Relaxed structures from a DFT study of interstitial Cu at the Lomer edge dislocation in Si (Fd-3m)

They can include metastable forms and reference structures, such as a clean host or a free molecule. Learned potentials proposed many of the starting structures, and made any amorphous part.

The defect in the dipole's cell (CuSi560, charge -1), relaxed in r2SCAN:
561
Lattice="19.118 -19.3038 -1.9265 19.1181 19.3038 1.9234 0 0 15.3992" pbc="T T T"
Si 19.201 -17.242 -0.002
Si 21.22 -15.86 -0.003
Si 17.392 -15.835 -0.002
Si 15.898 -11.673 -0.003
Si 19.635 -11.732 -0.003
Si 23.477 -11.728 -0.003
Si 12.128 -11.551 -0.003
Si 25.458 -10.365 -0.002
Si 10.196 -10.286 -0.002
Si 14.053 -10.287 -0.003
Si 17.789 -10.312 -0.003
Si 21.56 -10.339 -0.003
Si 8.282 -6.464 -0.001
Si 12.126 -6.463 -0.002
Si 15.839 -6.298 -0.003
Si 19.548 -6.184 -0.005
Si 23.409 -6.163 -0.004
Si 27.364 -6.043 0
Si 31.287 -6.044 0.004
Si 10.203 -5.231 -0.002
Si 6.498 -5.015 -0.001
Si 13.909 -5.013 -0.002
Si 17.594 -4.804 -0.004
Si 21.414 -4.794 -0.007
Si 25.304 -4.74 0.002
Si 33.342 -4.735 -0.001
Si 29.333 -4.589 0.009
Si 9.013 -1.237 -0.002
Si 11.396 -1.235 -0.001
Si 5.418 -0.758 -0.001
Si 14.992 -0.754 -0.002
Si 1.545 -0.702 -0.001
Si 18.861 -0.7 -0.005
Si 22.718 -0.655 -0.001
Si 35.906 -0.659 -0.003
Si 26.671 -0.555 -0.011
Si 31.963 -0.538 -0.002
Si 18.852 -18.586 1.923
Si 17.583 -14.478 1.922
Si 21.4 -14.489 1.922
Si 19.536 -13.1 1.922
Si 23.403 -13.13 1.922
Si 15.828 -12.986 1.923
Si 10.2 -9.005 1.923
Si 14.057 -9.002 1.923
Si 17.792 -8.974 1.922
Si 21.562 -8.948 1.922
Si 25.458 -8.929 1.923
Si 29.319 -8.925 1.925
Si 8.268 -7.739 1.924
Si 12.133 -7.739 1.923
Si 15.902 -7.613 1.922
Si 19.639 -7.552 1.921
Si 23.482 -7.563 1.921
Si 27.388 -7.483 1.924
Si 10.204 -3.984 1.923
Si 6.592 -3.713 1.924
Si 13.818 -3.711 1.923
Si 17.404 -3.448 1.922
Si 21.227 -3.427 1.919
Si 25.168 -3.336 1.923
Si 33.465 -3.335 1.922
Si 29.316 -3.11 1.921
Si 8.514 -2.47 1.923
Si 11.893 -2.47 1.924
Si 4.993 -2.091 1.924
Si 15.417 -2.088 1.922
Si 19.215 -2.043 1.921
Si 23.069 -2.015 1.919
Si 35.572 -2.013 1.922
Si 27.064 -1.894 1.92
Si 31.568 -1.89 1.922
Si 7.947 1.902 1.924
Si 12.457 1.903 1.924
Si 3.943 2.028 1.924
Si 16.452 2.035 1.923
Si 20.297 2.073 1.925
Si 24.096 2.106 1.92
Si 34.522 2.107 1.921
Si 27.619 2.481 1.922
Si 31 2.484 1.922
Si 10.203 3.117 1.924
Si 6.051 3.348 1.924
Si 14.35 3.352 1.924
Si 18.288 3.454 1.926
Si 22.112 3.471 1.924
Si 25.696 3.726 1.921
Si 32.923 3.728 1.921
Si 29.309 3.996 1.921
Si 8.265 7.487 1.925
Si 12.135 7.488 1.927
Si 16.033 7.585 1.927
Si 19.873 7.58 1.927
Si 23.612 7.633 1.924
Si 27.382 7.753 1.922
Si 10.203 8.929 1.927
Si 14.058 8.944 1.926
Si 17.952 8.971 1.926
Si 21.723 8.995 1.924
Si 25.458 9.017 1.923
Si 23.687 13.003 1.922
Si 16.115 13.145 1.924
Si 19.981 13.118 1.923
Si 18.117 14.506 1.923
Si 21.934 14.496 1.923
Si 19.201 -17.242 3.848
Si 21.219 -15.86 3.847
Si 17.392 -15.835 3.847
Si 15.898 -11.673 3.849
Si 19.634 -11.732 3.848
Si 23.477 -11.728 3.847
Si 12.128 -11.551 3.849
Si 25.458 -10.365 3.847
Si 10.196 -10.286 3.849
Si 14.053 -10.287 3.849
Si 17.789 -10.311 3.848
Si 21.56 -10.34 3.847
Si 8.281 -6.464 3.849
Si 12.125 -6.463 3.848
Si 15.838 -6.299 3.848
Si 19.544 -6.186 3.847
Si 23.406 -6.162 3.847
Si 27.357 -6.035 3.847
Si 31.278 -6.033 3.847
Si 10.202 -5.231 3.848
Si 6.498 -5.015 3.849
Si 13.908 -5.013 3.848
Si 17.591 -4.805 3.847
Si 21.408 -4.797 3.847
Si 25.297 -4.735 3.847
Si 33.338 -4.733 3.847
Si 29.318 -4.57 3.847
Si 9.013 -1.237 3.848
Si 11.396 -1.235 3.849
Si 5.418 -0.758 3.849
Si 14.991 -0.755 3.847
Si 1.544 -0.702 3.849
Si 18.858 -0.701 3.847
Si 22.723 -0.665 3.847
Si 35.905 -0.659 3.846
Si 26.661 -0.544 3.847
Si 31.961 -0.538 3.847
Si 7.554 0.551 3.849
Si 12.854 0.554 3.848
Si 3.609 0.674 3.849
Si 16.796 0.684 3.847
Si 20.661 0.728 3.847
Si 24.526 0.775 3.847
Si 34.097 0.773 3.846
Si 28.118 1.246 3.847
Si 30.502 1.251 3.847
Si 10.201 4.579 3.849
Si 6.177 4.746 3.849
Si 14.222 4.749 3.848
Si 18.106 4.824 3.847
Si 21.922 4.827 3.848
Si 25.605 5.028 3.847
Si 33.018 5.031 3.847
Si 29.312 5.243 3.847
Si 8.24 6.04 3.849
Si 12.164 6.041 3.849
Si 16.11 6.182 3.848
Si 19.972 6.209 3.848
Si 23.677 6.318 3.847
Si 27.39 6.477 3.847
Si 31.233 6.478 3.846
Si 21.727 10.332 3.848
Si 25.462 10.302 3.847
Si 17.954 10.363 3.849
Si 16.037 11.745 3.849
Si 23.618 11.69 3.847
Si 19.881 11.752 3.848
Si 18.296 15.877 3.848
Si 22.124 15.852 3.848
Si 20.314 17.258 3.848
Si 14.061 10.375 3.852
Si 12.139 11.82 3.853
Si 18.852 -18.586 5.772
Si 17.581 -14.479 5.773
Si 21.399 -14.49 5.772
Si 19.535 -13.1 5.772
Si 23.402 -13.13 5.772
Si 15.826 -12.987 5.774
Si 10.2 -9.004 5.774
Si 14.058 -9.001 5.773
Si 17.793 -8.973 5.774
Si 21.562 -8.948 5.772
Si 25.459 -8.93 5.771
Si 29.32 -8.926 5.768
Si 8.268 -7.74 5.774
Si 12.133 -7.739 5.773
Si 15.902 -7.612 5.774
Si 19.64 -7.552 5.774
Si 23.482 -7.562 5.772
Si 27.389 -7.484 5.769
Si 10.204 -3.984 5.773
Si 6.592 -3.713 5.774
Si 13.818 -3.711 5.773
Si 17.404 -3.448 5.773
Si 21.227 -3.427 5.775
Si 25.167 -3.336 5.771
Si 33.465 -3.335 5.772
Si 29.316 -3.11 5.773
Si 8.514 -2.47 5.773
Si 11.893 -2.47 5.773
Si 4.993 -2.091 5.774
Si 15.417 -2.088 5.773
Si 19.215 -2.043 5.774
Si 23.068 -2.015 5.776
Si 35.572 -2.013 5.771
Si 27.064 -1.894 5.774
Si 31.568 -1.89 5.771
Si 7.947 1.902 5.773
Si 12.457 1.903 5.773
Si 3.943 2.028 5.774
Si 16.452 2.035 5.772
Si 20.297 2.073 5.77
Si 24.096 2.106 5.774
Si 34.522 2.107 5.771
Si 27.619 2.481 5.771
Si 31 2.484 5.773
Si 10.203 3.116 5.773
Si 6.051 3.348 5.773
Si 14.351 3.352 5.772
Si 18.288 3.454 5.769
Si 22.112 3.471 5.771
Si 25.696 3.726 5.773
Si 32.923 3.729 5.772
Si 29.309 3.996 5.773
Si 8.265 7.487 5.773
Si 12.136 7.486 5.772
Si 16.035 7.582 5.77
Si 19.873 7.58 5.768
Si 23.613 7.633 5.771
Si 27.382 7.753 5.772
Si 10.204 8.927 5.773
Si 14.061 8.939 5.772
Si 17.952 8.971 5.77
Si 21.723 8.995 5.771
Si 25.458 9.017 5.772
Si 23.687 13.003 5.772
Si 16.113 13.147 5.774
Si 19.98 13.119 5.773
Si 18.115 14.506 5.773
Si 21.933 14.496 5.773
Si 19.199 -17.242 7.698
Si 21.218 -15.861 7.697
Si 17.388 -15.836 7.697
Si 15.898 -11.673 7.698
Si 19.635 -11.732 7.697
Si 23.477 -11.728 7.696
Si 12.128 -11.55 7.699
Si 25.458 -10.365 7.696
Si 10.196 -10.285 7.699
Si 14.053 -10.286 7.698
Si 17.789 -10.311 7.698
Si 21.56 -10.34 7.697
Si 8.281 -6.464 7.699
Si 12.126 -6.463 7.698
Si 15.839 -6.298 7.699
Si 19.548 -6.183 7.699
Si 23.409 -6.163 7.698
Si 27.365 -6.043 7.694
Si 31.288 -6.045 7.689
Si 10.203 -5.231 7.698
Si 6.498 -5.016 7.698
Si 13.909 -5.012 7.698
Si 17.594 -4.803 7.699
Si 21.414 -4.794 7.701
Si 25.304 -4.74 7.692
Si 33.342 -4.736 7.695
Si 29.333 -4.589 7.685
Si 9.013 -1.237 7.698
Si 11.396 -1.235 7.698
Si 5.418 -0.758 7.699
Si 14.992 -0.754 7.697
Si 1.545 -0.702 7.699
Si 18.86 -0.699 7.7
Si 22.718 -0.655 7.696
Si 35.906 -0.659 7.695
Si 26.671 -0.555 7.704
Si 31.963 -0.538 7.695
Si 7.554 0.551 7.698
Si 12.854 0.555 7.697
Si 3.609 0.674 7.699
Si 16.796 0.686 7.697
Si 20.655 0.74 7.695
Si 24.528 0.773 7.7
Si 34.097 0.773 7.695
Si 28.119 1.242 7.693
Si 30.502 1.25 7.698
Si 10.2 4.578 7.697
Si 6.176 4.746 7.698
Si 14.219 4.75 7.695
Si 18.099 4.83 7.689
Si 21.911 4.837 7.688
Si 25.601 5.03 7.696
Si 33.015 5.028 7.699
Si 29.308 5.241 7.699
Si 8.239 6.04 7.697
Si 12.162 6.042 7.696
Si 16.105 6.185 7.693
Si 19.964 6.217 7.691
Si 23.673 6.32 7.695
Si 27.387 6.477 7.698
Si 31.23 6.476 7.698
Si 21.727 10.33 7.696
Si 25.461 10.301 7.697
Si 14.062 10.373 7.694
Si 17.957 10.358 7.697
Si 16.039 11.743 7.697
Si 23.617 11.689 7.697
Si 12.141 11.818 7.693
Si 19.882 11.75 7.697
Si 18.296 15.877 7.698
Si 22.124 15.852 7.698
Si 20.313 17.258 7.697
Si 18.85 -18.587 9.622
Si 17.581 -14.479 9.622
Si 21.399 -14.49 9.622
Si 19.535 -13.101 9.622
Si 23.402 -13.13 9.621
Si 15.827 -12.987 9.623
Si 10.201 -9.004 9.623
Si 14.058 -9 9.623
Si 17.793 -8.974 9.623
Si 21.564 -8.948 9.622
Si 25.461 -8.93 9.621
Si 29.324 -8.928 9.617
Si 8.268 -7.74 9.623
Si 12.133 -7.738 9.623
Si 15.903 -7.613 9.623
Si 19.641 -7.554 9.622
Si 23.486 -7.564 9.622
Si 27.395 -7.49 9.617
Si 10.205 -3.984 9.623
Si 6.592 -3.714 9.623
Si 13.82 -3.709 9.623
Si 17.408 -3.445 9.623
Si 21.228 -3.426 9.631
Si 25.21 -3.336 9.635
Si 33.476 -3.339 9.621
Si 29.36 -3.136 9.603
Si 8.515 -2.471 9.622
Si 11.894 -2.469 9.623
Si 4.994 -2.091 9.624
Si 15.419 -2.086 9.622
Si 19.222 -2.04 9.628
Si 23.053 -1.997 9.62
Si 35.577 -2.014 9.62
Si 27.149 -1.935 9.597
Si 31.584 -1.894 9.618
Si 7.946 1.902 9.623
Si 12.452 1.904 9.622
Si 3.942 2.028 9.623
Si 16.44 2.039 9.62
Si 20.265 2.106 9.597
Si 24.059 2.124 9.602
Si 34.517 2.106 9.621
Si 27.601 2.48 9.611
Si 30.99 2.48 9.627
Si 10.201 3.117 9.622
Si 6.049 3.348 9.623
Si 14.344 3.354 9.62
Si 18.267 3.469 9.615
Si 22.092 3.486 9.611
Si 25.68 3.727 9.621
Si 32.915 3.725 9.624
Si 29.297 3.991 9.624
Si 8.265 7.487 9.622
Si 12.136 7.487 9.621
Si 16.035 7.582 9.621
Si 19.875 7.577 9.621
Si 23.612 7.631 9.622
Si 27.381 7.753 9.622
Si 10.204 8.928 9.62
Si 14.06 8.942 9.621
Si 17.954 8.969 9.622
Si 21.724 8.994 9.622
Si 25.457 9.017 9.622
Si 23.687 13.002 9.622
Si 16.116 13.144 9.622
Si 19.981 13.117 9.622
Si 18.117 14.505 9.622
Si 21.934 14.495 9.622
Si 19.199 -17.242 11.547
Si 21.218 -15.861 11.547
Si 17.388 -15.836 11.547
Si 15.898 -11.673 11.547
Si 19.635 -11.732 11.547
Si 23.477 -11.728 11.546
Si 12.128 -11.55 11.547
Si 25.459 -10.365 11.546
Si 10.196 -10.285 11.548
Si 14.053 -10.287 11.547
Si 17.789 -10.311 11.547
Si 21.56 -10.34 11.546
Si 8.282 -6.464 11.548
Si 12.127 -6.462 11.548
Si 15.842 -6.297 11.547
Si 19.55 -6.186 11.547
Si 23.42 -6.164 11.546
Si 27.383 -6.059 11.546
Si 31.289 -6.04 11.546
Si 10.204 -5.23 11.548
Si 6.499 -5.015 11.548
Si 13.911 -5.012 11.548
Si 17.598 -4.803 11.547
Si 21.419 -4.799 11.547
Si 25.334 -4.759 11.546
Si 33.346 -4.736 11.546
Si 29.336 -4.579 11.546
Si 9.01 -1.238 11.548
Si 11.392 -1.235 11.548
Si 5.417 -0.758 11.549
Si 14.981 -0.753 11.547
Si 1.543 -0.702 11.548
Si 18.823 -0.703 11.548
Si 35.903 -0.66 11.546
Si 22.546 -0.592 11.547
Si 26.766 -0.639 11.546
Si 31.954 -0.541 11.546
Si 7.553 0.551 11.548
Si 12.847 0.556 11.548
Si 3.608 0.675 11.549
Si 16.776 0.695 11.547
Si 20.544 0.812 11.547
Si 24.419 0.835 11.547
Si 34.092 0.771 11.546
Si 30.481 1.24 11.547
Si 28.082 1.261 11.546
Si 10.2 4.579 11.547
Si 6.176 4.746 11.548
Si 14.22 4.749 11.548
Si 18.101 4.828 11.547
Si 21.915 4.828 11.547
Si 25.601 5.028 11.547
Si 33.015 5.03 11.546
Si 29.307 5.242 11.546
Si 8.239 6.041 11.547
Si 12.161 6.043 11.547
Si 16.105 6.186 11.547
Si 19.968 6.212 11.547
Si 23.673 6.317 11.547
Si 27.386 6.477 11.547
Si 31.23 6.476 11.546
Si 21.727 10.329 11.547
Si 25.461 10.301 11.547
Si 14.063 10.375 11.547
Si 17.957 10.358 11.547
Si 16.041 11.743 11.547
Si 23.618 11.689 11.547
Si 12.141 11.821 11.546
Si 19.882 11.75 11.547
Si 18.299 15.875 11.547
Si 22.125 15.852 11.547
Si 20.315 17.258 11.547
Cu 24.635 -1.67 11.551
Si 18.852 -18.586 13.472
Si 17.581 -14.479 13.471
Si 21.399 -14.49 13.472
Si 19.535 -13.101 13.471
Si 23.402 -13.13 13.471
Si 15.826 -12.988 13.471
Si 10.201 -9.004 13.473
Si 14.058 -9.001 13.472
Si 17.793 -8.974 13.472
Si 21.564 -8.948 13.471
Si 25.461 -8.93 13.472
Si 29.324 -8.928 13.475
Si 8.268 -7.74 13.473
Si 12.133 -7.739 13.472
Si 15.903 -7.613 13.472
Si 19.641 -7.554 13.472
Si 23.486 -7.564 13.47
Si 27.395 -7.49 13.476
Si 10.205 -3.984 13.473
Si 6.592 -3.714 13.473
Si 13.82 -3.709 13.472
Si 17.408 -3.445 13.471
Si 21.228 -3.427 13.463
Si 25.21 -3.337 13.458
Si 33.476 -3.338 13.472
Si 29.36 -3.136 13.489
Si 8.515 -2.471 13.473
Si 11.894 -2.469 13.473
Si 4.994 -2.091 13.474
Si 15.419 -2.086 13.472
Si 19.222 -2.04 13.467
Si 23.053 -1.998 13.475
Si 35.577 -2.014 13.471
Si 27.149 -1.936 13.495
Si 31.584 -1.894 13.474
Si 7.946 1.902 13.473
Si 12.452 1.904 13.474
Si 3.942 2.028 13.473
Si 16.44 2.039 13.476
Si 20.265 2.106 13.498
Si 24.059 2.124 13.492
Si 34.517 2.106 13.47
Si 27.601 2.48 13.481
Si 30.99 2.479 13.467
Si 10.2 3.118 13.473
Si 6.049 3.349 13.473
Si 14.343 3.355 13.476
Si 18.266 3.47 13.481
Si 22.091 3.486 13.484
Si 25.68 3.727 13.473
Si 32.915 3.725 13.469
Si 29.297 3.992 13.469
Si 8.265 7.487 13.473
Si 12.135 7.488 13.473
Si 16.035 7.582 13.475
Si 19.875 7.577 13.473
Si 23.612 7.631 13.472
Si 27.381 7.753 13.471
Si 10.203 8.93 13.473
Si 14.06 8.943 13.474
Si 17.954 8.969 13.473
Si 21.724 8.994 13.472
Si 25.457 9.017 13.472
Si 23.688 13.002 13.472
Si 16.118 13.144 13.473
Si 19.982 13.117 13.472
Si 18.119 14.505 13.472
Si 21.935 14.495 13.472
Si 7.554 0.551 15.398
Si 12.854 0.555 15.398
Si 3.609 0.674 15.398
Si 16.796 0.686 15.397
Si 20.655 0.74 15.399
Si 24.528 0.773 15.394
Si 34.097 0.773 15.396
Si 28.119 1.242 15.399
Si 30.502 1.249 15.396
Si 10.2 4.579 15.399
Si 6.176 4.746 15.398
Si 14.218 4.752 15.401
Si 18.098 4.831 15.406
Si 21.911 4.837 15.406
Si 25.601 5.03 15.397
Si 33.014 5.028 15.394
Si 29.308 5.241 15.394
Si 8.239 6.041 15.399
Si 12.16 6.045 15.4
Si 16.104 6.187 15.403
Si 19.964 6.217 15.403
Si 23.673 6.32 15.399
Si 27.387 6.477 15.396
Si 31.23 6.476 15.394
Si 21.727 10.33 15.397
Si 25.461 10.302 15.397
Si 14.062 10.376 15.399
Si 17.957 10.358 15.399
Si 16.04 11.743 15.399
Si 23.618 11.689 15.397
Si 12.14 11.822 15.4
Si 19.882 11.751 15.398
Si 18.299 15.876 15.398
Si 22.125 15.852 15.397
Si 20.315 17.258 15.397
